Relaxed structures: Im-3m Fe(110) on Fm-3m Li2O(111)

8 cells of Fe(110) on 5 of Li2O(111), with [001] along [1-21]; the film is strained by −0.1% and −2.1% in the plane and +1.2% along its normal. The learned potential PET-MAD placed the film on the substrate, for up to three pairs of terminations. DFT then relaxed up to 6 Å on each side of the interface, with the rest of the substrate held and the rest of the film rigid, and the same atoms of each slab alone.

The interface (Fe48Li70O35), relaxed in r2SCAN+rVV10:
153
Lattice="0 5.5906 0 -8.0693 -2.7953 0 0 0 43.2" pbc="T T F"
Li -8.067 -0.934 6.588
Li -4.84 -0.934 6.588
Li -6.454 1.861 6.588
Li -3.226 1.861 6.588
Li -1.612 4.657 6.588
O -6.453 -0.001 7.215
O -3.225 -0.001 7.215
O -8.067 2.794 7.215
O -4.839 2.794 7.215
O -1.611 2.794 7.215
Li -6.451 -1.863 7.874
Li -8.065 0.932 7.874
Li -4.837 0.932 7.874
Li -1.61 0.932 7.874
Li -3.223 3.727 7.874
Li -6.455 -0.002 9.185
Li -3.227 -0.002 9.185
Li -4.841 2.793 9.185
Li -1.614 2.793 9.185
Li 0 5.588 9.185
O -6.451 -1.864 9.843
O -8.065 0.931 9.843
O -4.837 0.931 9.843
O -1.609 0.931 9.843
O -3.223 3.727 9.843
Li -8.068 -0.934 10.489
Li -4.841 -0.934 10.489
Li -6.454 1.862 10.489
Li -3.227 1.862 10.489
Li -1.613 4.657 10.489
Li -6.455 -1.863 11.795
Li -4.842 0.932 11.795
Li -1.614 0.932 11.795
Li -3.228 3.727 11.795
Li 0 3.727 11.795
O -4.842 -0.932 12.454
O -6.455 1.863 12.454
O -3.228 1.864 12.454
O 0 1.864 12.454
O -1.614 4.659 12.454
Li -6.455 0 13.112
Li -3.228 0 13.112
Li 0 0 13.112
Li -4.842 2.795 13.112
Li -1.614 2.795 13.112
Li -4.842 -0.932 14.43
Li -6.455 1.863 14.43
Li -3.228 1.864 14.43
Li 0 1.864 14.43
Li -1.614 4.659 14.43
O -6.455 0 15.089
O -3.228 0 15.089
O 0 0 15.089
O -4.842 2.795 15.089
O -1.614 2.795 15.089
Li -6.455 -1.863 15.748
Li -4.842 0.932 15.748
Li -1.614 0.932 15.748
Li -3.228 3.727 15.748
Li 0 3.727 15.748
Li -6.455 0 17.066
Li -3.228 0 17.066
Li 0 0 17.066
Li -4.842 2.795 17.066
Li -1.614 2.795 17.066
O -6.455 -1.863 17.724
O -4.842 0.932 17.724
O -1.614 0.932 17.724
O -3.228 3.727 17.724
O 0 3.727 17.724
Li -4.842 -0.932 18.383
Li -6.455 1.863 18.383
Li -3.228 1.864 18.383
Li 0 1.864 18.383
Li -1.614 4.659 18.383
Li -6.456 -1.867 19.702
Li -4.841 0.929 19.701
Li -1.613 0.928 19.702
Li -3.228 3.725 19.7
Li 0 3.726 19.7
O -4.842 -0.936 20.352
O -6.458 1.864 20.358
O -3.227 1.859 20.352
O 0 1.855 20.358
O -1.611 4.659 20.358
Li -6.458 0 21.003
Li -3.23 -0.007 21.007
Li -4.839 2.789 21.006
Li -1.612 2.795 21.004
Li 0 5.582 21.019
Li -4.852 -0.939 22.341
Li -3.217 1.855 22.343
Li 0 1.856 22.346
Li -6.451 1.859 22.356
Li -1.616 4.654 22.356
O -6.459 -0.001 22.959
O -3.237 -0.01 22.976
O -8.068 2.777 23.029
O -4.83 2.785 22.978
O -1.61 2.795 22.963
Li -8.067 0.911 23.638
Li -4.827 0.926 23.627
Li -3.241 3.726 23.625
Li -6.463 -1.862 23.675
Li -1.606 0.931 23.676
Fe -8.055 2.526 25.954
Fe -4.05 2.463 26.049
Fe -8.055 -0.363 26.128
Fe -3.992 -0.332 26.055
Fe -6.072 1.038 26.144
Fe -1.967 3.838 26.134
Fe -6.013 -1.705 26.285
Fe -2.023 1.086 26.291
Fe -8.053 1.076 28.129
Fe -4.017 1.065 28.148
Fe -4.02 3.86 28.148
Fe -8.055 -1.742 28.163
Fe -6.038 -0.32 28.21
Fe -2.002 -0.347 28.187
Fe -6.036 2.45 28.188
Fe -1.999 2.477 28.209
Fe -6.037 -1.736 30.226
Fe -8.052 -0.332 30.216
Fe -4.02 -0.335 30.213
Fe -6.034 1.066 30.228
Fe -2 1.06 30.225
Fe -8.053 2.456 30.21
Fe -4.016 2.461 30.214
Fe -2.001 3.861 30.229
Fe -8.052 -1.734 32.264
Fe -6.035 -0.336 32.264
Fe -2 -0.336 32.264
Fe -8.052 1.062 32.264
Fe -4.017 1.062 32.264
Fe -6.035 2.459 32.264
Fe -2 2.459 32.264
Fe -4.017 3.857 32.264
Fe -6.035 -1.734 34.307
Fe -8.052 -0.336 34.307
Fe -4.017 -0.336 34.307
Fe -6.035 1.062 34.307
Fe -2 1.062 34.307
Fe -8.052 2.459 34.307
Fe -4.017 2.459 34.307
Fe -2 3.857 34.307
Fe -8.052 -1.734 36.35
Fe -6.035 -0.336 36.35
Fe -2 -0.336 36.35
Fe -8.052 1.062 36.35
Fe -4.017 1.062 36.35
Fe -6.035 2.459 36.35
Fe -2 2.459 36.35
Fe -4.017 3.857 36.35

The strained slab of Im-3m Fe(110) alone (Fe48), relaxed in r2SCAN+rVV10:
48
Lattice="0 5.5906 0 -8.0693 -2.7953 0 0 0 24" pbc="T T F"
Fe -6.034 -1.909 6.902
Fe -8.051 -0.511 6.902
Fe -4.016 -0.511 6.902
Fe -6.034 0.886 6.902
Fe -1.999 0.886 6.902
Fe -8.051 2.284 6.902
Fe -4.016 2.284 6.902
Fe -1.999 3.682 6.902
Fe -8.051 -1.909 8.929
Fe -6.034 -0.511 8.929
Fe -1.999 -0.511 8.929
Fe -8.051 0.886 8.929
Fe -4.016 0.886 8.929
Fe -6.034 2.284 8.929
Fe -1.999 2.284 8.929
Fe -4.016 3.681 8.929
Fe -6.034 -1.909 10.974
Fe -8.051 -0.511 10.974
Fe -4.016 -0.511 10.974
Fe -6.034 0.886 10.974
Fe -1.999 0.886 10.974
Fe -8.051 2.284 10.974
Fe -4.016 2.284 10.974
Fe -1.999 3.682 10.974
Fe -8.051 -1.909 13.021
Fe -6.034 -0.511 13.021
Fe -1.999 -0.511 13.021
Fe -8.051 0.886 13.021
Fe -4.016 0.886 13.021
Fe -6.034 2.284 13.021
Fe -1.999 2.284 13.021
Fe -4.016 3.682 13.021
Fe -6.034 -1.909 15.064
Fe -8.051 -0.511 15.064
Fe -4.016 -0.511 15.064
Fe -6.034 0.886 15.064
Fe -1.999 0.886 15.064
Fe -8.051 2.284 15.064
Fe -4.016 2.284 15.064
Fe -1.999 3.682 15.064
Fe -8.051 -1.909 17.107
Fe -6.034 -0.511 17.107
Fe -1.999 -0.511 17.107
Fe -8.051 0.886 17.107
Fe -4.016 0.886 17.107
Fe -6.034 2.284 17.107
Fe -1.999 2.284 17.107
Fe -4.016 3.682 17.107
